Relaxed point defects in Mn4Si7 (P-4c2)

Each is one defect in a periodic cell, named by the atoms that it adds and removes. Nearby atoms may have rearranged, and its site needn't be the most stable one. Unless it was free, the lattice is the bulk crystal's, which may come from another functional.

One interstitial H atom (HMn32Si56, net moment 1 μB), relaxed in r2SCAN with the lattice free:
89
Lattice="-5.4571 -5.476 0.0095 -5.4666 5.4855 -0.0047 0.0219 -16.42 -17.1633" pbc="T T T"
Si -9.019 -17.621 -16.451
Si -3.56 -17.63 -16.462
Si -7.343 -15.216 -16.458
Si -1.88 -15.217 -16.465
Mn -5.447 -19.16 -16.056
Mn -5.451 -13.68 -16.067
Si -6.501 -17.278 -15.216
Si -9.861 -15.557 -15.215
Si -4.391 -15.556 -15.227
Si -6.5 -11.796 -15.22
Mn -8.186 -13.677 -14.956
Mn -2.716 -13.681 -14.955
Si -6.322 -14.637 -14.038
Si -10.036 -12.708 -14.036
Si -4.577 -12.726 -14.033
Si -6.331 -9.16 -14.043
Mn -8.186 -10.934 -13.924
Mn -2.723 -10.94 -13.926
Mn -5.455 -16.422 -12.905
Si -3.604 -14.597 -12.878
Si -7.287 -12.761 -12.892
Si -1.82 -12.762 -12.891
Mn -5.45 -10.929 -12.926
Si -3.634 -9.121 -12.895
Mn -5.446 -13.671 -11.927
Mn -5.448 -8.19 -11.868
Si -9.141 -11.766 -11.745
Si -3.715 -11.813 -11.727
Si -7.18 -10.068 -11.709
Si -1.741 -10.037 -11.74
Mn -2.735 -8.191 -10.858
Mn -8.178 -8.193 -10.839
Si -6.344 -6.492 -10.596
Si -6.317 -12.075 -10.509
Si -10.07 -9.794 -10.517
Si -4.59 -9.841 -10.502
Mn -2.729 -10.954 -9.706
Mn -8.187 -10.941 -9.718
Si -4.368 -7.346 -9.453
Si -6.697 -9.064 -9.251
Si -4.178 -12.854 -9.232
Si -1.345 -9.049 -9.2
Mn -5.445 -10.979 -8.591
Mn -5.472 -5.422 -8.633
Si -7.3 -6.764 -7.946
Si -1.886 -6.688 -7.893
Si -3.578 -4.249 -7.907
H -3.744 -8.117 -7.796
Si -3.497 -9.985 -7.725
Mn -5.412 -8.256 -7.461
Mn -5.477 -2.734 -7.477
Si -6.516 -10.111 -6.635
Si -9.908 -6.389 -6.583
Si -4.464 -6.287 -6.632
Si -6.499 -4.639 -6.639
Mn -8.192 -8.223 -6.363
Mn -2.737 -8.246 -6.372
Si -6.336 -7.282 -5.456
Si -4.596 -3.691 -5.455
Si -4.602 -9.192 -5.415
Si -6.371 -1.789 -5.446
Mn -8.208 -5.471 -5.346
Mn -2.742 -5.495 -5.324
Si -3.633 -7.31 -4.304
Mn -5.473 -5.487 -4.347
Si -7.3 -3.676 -4.296
Si -1.846 -3.672 -4.308
Si -3.626 -1.824 -4.3
Mn -5.472 -0.017 -4.318
Mn -5.464 -8.228 -3.315
Mn -5.468 -2.75 -3.325
Si -7.194 -6.353 -3.129
Si -9.185 -4.619 -3.135
Si -3.731 -4.621 -3.144
Si -7.224 -0.87 -3.143
Mn -8.201 -2.745 -2.254
Mn -2.738 -2.746 -2.259
Si -6.318 -4.362 -1.926
Si -10.085 -1.116 -1.934
Si -4.629 -1.111 -1.95
Si -6.323 1.101 -1.95
Mn -8.206 -0.001 -1.133
Mn -2.74 -0.006 -1.136
Si -4.189 1.892 -0.663
Si -4.171 -3.588 -0.645
Si -6.767 -1.896 -0.645
Si -1.311 -1.902 -0.642
Mn -5.467 -5.483 -0.013
Mn -5.473 -0.002 -0.022

One interstitial N atom (Mn32NSi56, net moment 1 μB), relaxed in r2SCAN with the lattice free:
89
Lattice="-5.4775 -5.4765 -0.0254 -5.4879 5.4869 0.0045 -0.0485 16.3977 -17.1853" pbc="T T T"
Mn -5.56 13.628 -16.622
Si -3.768 15.488 -16.476
Si -7.331 17.216 -16.493
Mn -5.577 19.092 -16.528
Si -9.265 15.467 -16.448
Si -1.838 17.246 -16.432
Mn -8.29 13.609 -15.556
Mn -2.873 13.632 -15.589
Si -4.756 11.903 -15.339
Si -6.4 15.297 -15.268
Si -4.621 17.404 -15.284
Si -0.898 15.322 -15.213
Mn -8.277 16.312 -14.481
Mn -2.77 16.385 -14.379
Si -6.803 12.831 -13.953
Si -0.932 12.941 -14.048
Si -4.331 14.546 -14.022
N -2.603 12.667 -13.882
Si -9.645 14.532 -13.897
Mn -5.489 10.969 -13.294
Mn -5.487 16.416 -13.281
Si -9.061 12.146 -12.567
Si -3.663 12.327 -12.567
Si -7.384 15.22 -12.575
Si -7.397 9.773 -12.516
Mn -5.45 8.233 -12.156
Mn -5.517 13.71 -12.167
Si -4.386 10.12 -11.359
Si -9.909 10.091 -11.331
Si -6.545 11.824 -11.315
Si -1.096 11.838 -11.323
Mn -2.746 8.213 -11.052
Mn -8.241 8.247 -10.973
Si -4.608 7.242 -10.144
Si -6.337 9.186 -10.132
Si -0.9 9.196 -10.132
Si -4.633 12.757 -10.102
Mn -8.235 10.97 -10.015
Mn -2.749 10.956 -9.982
Mn -5.49 5.478 -9.002
Si -7.327 7.32 -8.986
Si -1.846 7.304 -8.984
Si -9.143 9.141 -8.979
Si -3.662 9.128 -8.986
Mn -5.498 10.966 -8.978
Mn -5.5 2.74 -7.989
Mn -5.488 8.215 -7.97
Si -7.26 4.608 -7.848
Si -3.732 6.346 -7.831
Si -9.209 6.353 -7.839
Si -7.258 10.088 -7.825
Mn -8.24 8.221 -6.926
Mn -2.756 8.212 -6.925
Si -4.639 4.39 -6.643
Si -6.355 6.558 -6.638
Si -0.869 6.553 -6.63
Si -4.64 9.872 -6.627
Mn -8.237 5.474 -5.819
Mn -2.755 5.469 -5.812
Si -4.238 1.88 -5.376
Si -6.741 3.572 -5.393
Si -4.255 7.367 -5.378
Si -6.746 9.054 -5.373
Mn -5.493 -0.014 -4.711
Mn -5.498 5.466 -4.697
Si -7.392 1.239 -4.036
Si -9.084 4.223 -4.026
Si -3.604 4.203 -4.029
Si -7.402 6.701 -3.998
Mn -5.499 2.724 -3.583
Mn -5.506 8.202 -3.573
Si -6.586 -0.879 -2.781
Si -4.423 0.832 -2.752
Si -6.589 4.602 -2.761
Si -4.411 6.319 -2.76
Mn -8.24 2.726 -2.477
Mn -2.764 2.72 -2.46
Si -4.632 -1.79 -1.584
Si -6.376 1.745 -1.568
Si -0.89 1.735 -1.557
Si -4.628 3.705 -1.566
Mn -8.237 -0.021 -1.434
Mn -2.746 -0.014 -1.429
Si -7.336 -1.865 -0.429
Mn -5.481 -0.016 -0.424
Si -9.159 1.818 -0.437
Si -3.681 1.812 -0.406
Si -7.328 3.629 -0.405
Mn -5.506 5.449 -0.383

One interstitial O atom (Mn32OSi56), relaxed in r2SCAN with the lattice free:
89
Lattice="-5.4799 -5.4965 -0.0015 -5.4721 5.4887 -0.0125 -0.0337 -16.4602 -17.1981" pbc="T T T"
Mn -5.532 -16.535 -17.182
Mn -0.06 -16.407 -17.119
Si -7.479 -14.667 -16.927
Si -1.882 -14.708 -16.885
Si -3.681 -12.628 -16.857
Si -3.659 -18.129 -16.789
Mn -5.515 -19.209 -15.967
Mn -5.551 -13.561 -16.001
Si -7.138 -17.379 -15.675
Si -3.674 -15.765 -15.673
Si -9.508 -15.633 -15.554
O -5.34 -15.45 -15.48
Si -6.946 -11.809 -15.509
Mn -8.225 -13.757 -14.865
Mn -2.772 -13.736 -14.865
Si -6.328 -9.471 -14.172
Si -4.674 -18.04 -14.096
Si -6.382 -15.055 -14.135
Si -4.661 -12.517 -14.134
Mn -2.758 -11.002 -13.759
Mn -8.216 -11.008 -13.739
Si -3.862 -14.622 -12.909
Si -7.145 -12.887 -12.916
Si -1.682 -12.871 -12.912
Si -3.817 -9.117 -12.904
Mn -5.502 -16.493 -12.559
Mn -5.492 -10.983 -12.619
Si -9.091 -11.963 -11.703
Si -3.636 -11.971 -11.713
Si -7.357 -10.007 -11.72
Si -1.894 -10.034 -11.686
Mn -5.491 -8.245 -11.583
Mn -5.496 -13.727 -11.548
Si -6.407 -11.895 -10.558
Si -10.066 -10.085 -10.559
Si -4.589 -10.076 -10.56
Mn -8.232 -8.245 -10.565
Mn -2.758 -8.246 -10.554
Si -6.401 -6.415 -10.557
Mn -8.233 -10.989 -9.543
Mn -2.766 -10.99 -9.542
Si -4.53 -12.86 -9.4
Si -6.471 -9.117 -9.402
Si -0.992 -9.113 -9.391
Si -4.519 -7.368 -9.398
Mn -5.499 -10.985 -8.499
Mn -5.497 -5.498 -8.499
Si -9.094 -9.326 -8.21
Si -3.613 -9.322 -8.208
Si -7.38 -7.161 -8.216
Si -1.899 -7.153 -8.203
Mn -5.498 -8.24 -7.382
Mn -5.494 -2.747 -7.383
Si -9.477 -6.341 -6.959
Si -3.998 -6.333 -6.951
Si -6.995 -10.142 -6.947
Si -6.982 -4.645 -6.943
Mn -8.235 -8.239 -6.267
Mn -2.764 -8.236 -6.26
Si -4.657 -9.502 -5.593
Si -6.346 -6.97 -5.602
Si -4.658 -3.977 -5.564
Si -6.338 -1.505 -5.581
Mn -8.238 -5.491 -5.147
Mn -2.763 -5.486 -5.142
Si -3.867 -7.373 -4.332
Si -7.167 -3.601 -4.323
Si -1.666 -3.6 -4.322
Si -3.842 -1.879 -4.332
Mn -5.503 -5.491 -4.027
Mn -5.493 -0.002 -4.039
Si -7.366 -6.477 -3.134
Si -9.117 -4.505 -3.124
Si -3.63 -4.498 -3.126
Si -7.378 -0.978 -3.145
Mn -5.505 -8.231 -2.966
Mn -5.492 -2.756 -3.008
Si -4.588 -6.381 -1.976
Si -6.419 -4.58 -1.977
Mn -8.233 -2.746 -1.967
Mn -2.765 -2.727 -1.957
Si -4.566 -0.921 -1.982
Si -6.384 0.874 -1.979
Mn -8.237 0.017 -0.96
Si -6.439 -1.865 -0.88
Mn -2.775 0.029 -0.904
Si -4.529 -3.612 -0.816
Si -4.583 1.914 -0.842
Si -6.466 3.683 -0.824

One interstitial F atom (FMn32Si56, net moment 1 μB), relaxed in r2SCAN with the lattice free:
89
Lattice="-5.507 -5.4946 0.0379 -5.4871 5.4747 -0.007 0.0189 -16.3833 -17.2397" pbc="T T T"
Mn -5.444 -16.353 -17.181
Mn -5.46 -10.859 -17.166
Si -3.569 -18.083 -16.887
Si -8.993 -18.045 -16.888
Si -1.772 -14.644 -16.919
Si -7.312 -14.724 -16.832
Mn -5.425 -13.496 -16.19
Mn -5.453 -19.098 -15.998
Si -3.661 -15.631 -15.838
Si -9.415 -15.488 -15.629
Si -6.98 -11.748 -15.592
Si -6.91 -17.191 -15.502
Mn -2.681 -13.606 -14.909
Mn -8.27 -13.617 -14.845
F -5.431 -14.807 -14.69
Si -4.571 -12.16 -14.448
Si -4.635 -17.751 -14.234
Si -6.303 -9.386 -14.208
Mn -8.237 -10.877 -13.775
Mn -2.767 -10.899 -13.731
Si -6.65 -14.822 -13.629
Si -7.097 -12.655 -12.964
Si -3.782 -14.452 -12.882
Si -1.634 -12.796 -12.927
Si -3.866 -8.991 -12.927
Mn -5.508 -10.936 -12.641
Mn -5.588 -16.514 -12.453
Si -3.694 -11.995 -11.763
Si -9.138 -11.961 -11.713
Si -7.373 -9.973 -11.704
Mn -5.56 -13.751 -11.564
Si -2.002 -10.085 -11.569
Mn -5.53 -8.256 -11.527
Si -4.615 -10.081 -10.552
Si -6.453 -11.897 -10.544
Si -10.113 -10.103 -10.528
Mn -8.286 -8.23 -10.541
Mn -2.779 -8.215 -10.519
Si -6.436 -6.431 -10.519
Mn -8.26 -10.961 -9.51
Mn -2.795 -10.974 -9.497
Si -4.556 -12.831 -9.378
Si -6.491 -9.102 -9.398
Si -0.987 -9.088 -9.397
Si -4.546 -7.35 -9.391
Mn -5.528 -10.972 -8.48
Mn -5.516 -5.483 -8.48
Si -9.138 -9.302 -8.19
Si -3.643 -9.288 -8.197
Si -7.409 -7.162 -8.187
Si -1.917 -7.15 -8.225
Mn -5.524 -8.223 -7.362
Mn -5.51 -2.736 -7.391
Si -7.055 -10.124 -6.96
Si -7.044 -4.636 -6.967
Si -9.5 -6.327 -6.945
Si -4.006 -6.322 -6.948
Mn -2.768 -8.209 -6.252
Mn -8.27 -8.223 -6.237
Si -4.673 -9.476 -5.576
Si -6.364 -6.948 -5.587
Si -4.661 -4.002 -5.61
Si -6.352 -1.444 -5.627
Mn -8.259 -5.474 -5.132
Mn -2.759 -5.465 -5.149
Si -3.854 -7.347 -4.32
Si -7.141 -3.582 -4.333
Si -1.659 -3.577 -4.347
Si -3.858 -1.868 -4.341
Mn -5.508 -5.466 -4.015
Mn -5.491 0.018 -4.039
Si -7.381 -6.461 -3.131
Si -9.12 -4.478 -3.127
Si -3.626 -4.48 -3.131
Si -7.363 -0.965 -3.138
Mn -5.508 -8.201 -2.966
Mn -5.498 -2.723 -2.963
Si -4.589 -6.361 -1.955
Si -6.426 -4.562 -1.968
Mn -8.229 -2.725 -1.951
Mn -2.759 -2.703 -1.972
Si -4.567 -0.874 -1.988
Si -6.406 0.933 -1.988
Mn -8.24 0.035 -0.97
Si -0.993 -1.809 -0.858
Mn -2.739 0.031 -0.929
Si -4.521 1.919 -0.87
Si -4.531 -3.606 -0.827
Si -6.448 -1.816 -0.817

One interstitial B atom (BMn32Si56, net moment 3 μB), relaxed in r2SCAN with the lattice free:
89
Lattice="-5.4878 -5.4852 0.001 -5.4906 5.488 0.014 -16.4438 -0.0162 -17.1396" pbc="T T T"
Mn -21.95 -0.002 -17.027
Mn -16.463 -0.003 -17.038
Si -20.059 -1.665 -16.747
Si -23.837 1.673 -16.74
Si -18.344 1.656 -16.75
Si -20.061 3.807 -16.743
Mn -21.944 -2.749 -15.917
Mn -21.946 2.739 -15.909
Si -20.432 -4.651 -15.503
Si -23.464 -0.851 -15.498
Si -17.948 -0.854 -15.48
Si -20.438 0.838 -15.491
Mn -19.199 -2.749 -14.802
Mn -19.2 2.733 -14.795
Si -21.099 -1.49 -14.129
Si -15.607 -1.497 -14.129
Si -22.794 1.457 -14.144
Si -17.299 1.475 -14.127
Mn -19.199 -0.01 -13.683
Mn -13.71 -0.012 -13.691
Si -18.11 -1.901 -12.863
Si -20.292 1.875 -12.858
Si -14.805 1.875 -12.868
Si -18.106 3.587 -12.857
Mn -21.946 -0.008 -12.561
Mn -16.449 -0.01 -12.562
Si -20.066 -0.982 -11.659
Si -14.579 -0.999 -11.674
Si -18.327 0.966 -11.665
Si -12.829 0.985 -11.685
Mn -16.446 -2.745 -11.515
Mn -16.45 2.727 -11.508
Si -15.551 -4.593 -10.513
Mn -13.692 -2.752 -10.508
Si -17.37 -0.914 -10.509
Si -11.879 -0.91 -10.532
Si -15.518 0.893 -10.511
Mn -13.706 2.722 -10.504
Mn -19.198 -0.015 -9.525
Mn -13.72 -0.026 -9.451
Si -15.498 -1.898 -9.384
Si -17.409 1.802 -9.364
Si -15.483 3.62 -9.369
Si -11.936 1.862 -9.341
Mn -10.965 -0.011 -8.481
Mn -16.458 -0.018 -8.385
Si -12.741 -1.754 -8.262
Si -14.557 -3.852 -8.171
Si -14.523 1.726 -8.175
Si -12.849 3.84 -8.142
Mn -10.926 -2.726 -7.359
Mn -10.949 2.744 -7.356
Si -14.619 -0.885 -7.188
Si -12.442 -4.657 -6.858
Si -9.471 -0.833 -6.908
Si -12.443 0.874 -6.884
Mn -13.664 -2.79 -6.247
Mn -13.718 2.78 -6.209
B -16.105 -0.171 -6.117
Si -11.829 -1.459 -5.588
Si -10.115 1.489 -5.563
Si -10.154 -3.767 -5.399
Si -11.854 3.863 -5.374
Mn -13.765 0.005 -5.131
Mn -8.277 0.018 -5.088
Si -12.668 1.836 -4.255
Si -7.192 1.908 -4.265
Si -9.289 3.58 -4.296
Si -9.296 -1.821 -4.236
Mn -10.99 0.013 -3.978
Mn -5.547 0.054 -3.989
Si -9.13 -4.513 -3.081
Si -12.863 -0.954 -3.103
Si -7.377 -0.931 -3.063
Si -9.135 0.991 -3.09
Mn -10.98 -2.729 -2.959
Mn -10.99 2.765 -2.965
Si -4.612 -0.892 -1.953
Mn -8.245 -2.729 -1.935
Si -10.09 -0.889 -1.934
Si -11.899 0.923 -1.941
Si -6.426 0.943 -1.927
Mn -8.245 2.757 -1.933
Mn -8.254 0.016 -0.911
Mn -2.767 0.013 -0.948
Si -4.527 -3.602 -0.798
Si -6.475 -1.861 -0.791
Si -4.53 1.883 -0.795
Si -6.481 3.635 -0.789

One interstitial C atom (CMn32Si56, net moment 2 μB), relaxed in r2SCAN with the lattice free:
89
Lattice="-5.4776 -5.4862 -0.0028 -5.4647 5.4734 -0.0153 16.3847 0.0386 -17.2368" pbc="T T T"
Mn 10.888 -2.725 -16.457
Si 7.275 -0.907 -16.49
Si 12.749 -0.889 -16.49
Si 9.057 0.964 -16.486
Si 14.521 0.979 -16.479
Mn 10.901 2.79 -16.427
Mn 8.152 2.766 -15.456
Mn 8.167 -2.688 -15.398
Si 10 -0.943 -15.379
Si 6.331 0.975 -15.352
Si 11.777 0.989 -15.371
Si 4.535 -0.902 -15.319
Mn 8.176 0.053 -14.352
Mn 13.622 0.067 -14.399
Si 4.429 1.913 -14.178
Si 9.887 2.019 -14.202
Si 6.508 3.683 -14.162
Si 6.468 -1.803 -14.129
Mn 10.852 0.016 -13.401
Mn 5.439 0.074 -13.279
Si 7.273 1.7 -12.989
Si 7.348 -3.811 -12.945
Si 8.978 -1.612 -12.95
Si 3.518 -1.371 -12.776
Mn 5.444 -2.628 -12.168
Mn 5.431 2.791 -12.134
Si 9.229 0.835 -11.787
C 5.669 -4.61 -11.738
Si 6.721 -0.79 -11.498
Si 4.148 0.896 -11.495
Si 1.095 -0.782 -11.271
Mn 2.693 -2.715 -11.02
Mn 2.712 2.76 -11.022
Si 4.597 -1.617 -10.207
Si 0.884 1.567 -10.189
Si 6.293 1.657 -10.209
Si 4.551 3.866 -10.165
Mn 8.182 0.008 -9.889
Mn 2.761 -0.017 -9.845
Si 3.784 -3.648 -9.049
Si 1.774 -1.9 -8.953
Si 3.726 1.87 -8.992
Si 1.713 3.621 -9.019
Mn 5.476 0.007 -8.807
Mn 0.031 -0.028 -8.746
Si 1.841 -4.541 -7.847
Mn -0.01 -2.746 -7.795
Si -1.857 -0.928 -7.833
Si 3.65 -0.936 -7.821
Si 1.867 0.906 -7.806
Mn -0.004 2.742 -7.776
Mn 2.727 -2.742 -6.762
Mn 2.732 2.743 -6.773
Si 0.877 -0.953 -6.677
Si -0.885 0.939 -6.69
Si 4.59 0.954 -6.682
Si 0.886 4.542 -6.7
Mn -2.744 -0.003 -5.755
Mn 2.74 -0.001 -5.736
Si 1.026 -3.607 -5.503
Si -1.044 -1.878 -5.507
Si 1.026 1.876 -5.511
Si -1.022 3.594 -5.523
Mn -5.476 -0.007 -4.663
Mn -0.005 -0.003 -4.647
Si -1.901 -3.912 -4.281
Si -3.591 -1.577 -4.293
Si 1.885 -1.578 -4.287
Si -1.895 1.568 -4.289
Mn -0.012 -2.739 -3.524
Mn -0.004 2.739 -3.528
Si -6.84 -0.855 -2.973
Si -1.367 -0.844 -2.956
Si -4.128 0.842 -2.961
Si 1.342 0.85 -2.947
Mn -2.747 -2.739 -2.416
Mn -2.744 2.738 -2.421
Si -6.329 1.589 -1.651
Si -4.632 3.896 -1.653
Si -4.642 -1.609 -1.634
Si -0.845 1.607 -1.614
Mn -8.217 -0.008 -1.299
Mn -2.746 0.005 -1.29
Si -3.749 -3.602 -0.413
Si -7.21 -1.88 -0.437
Si -1.734 -1.866 -0.418
Si -3.768 1.879 -0.434
Mn -5.486 -0.002 -0.216
Mn -0.011 -0.002 -0.186
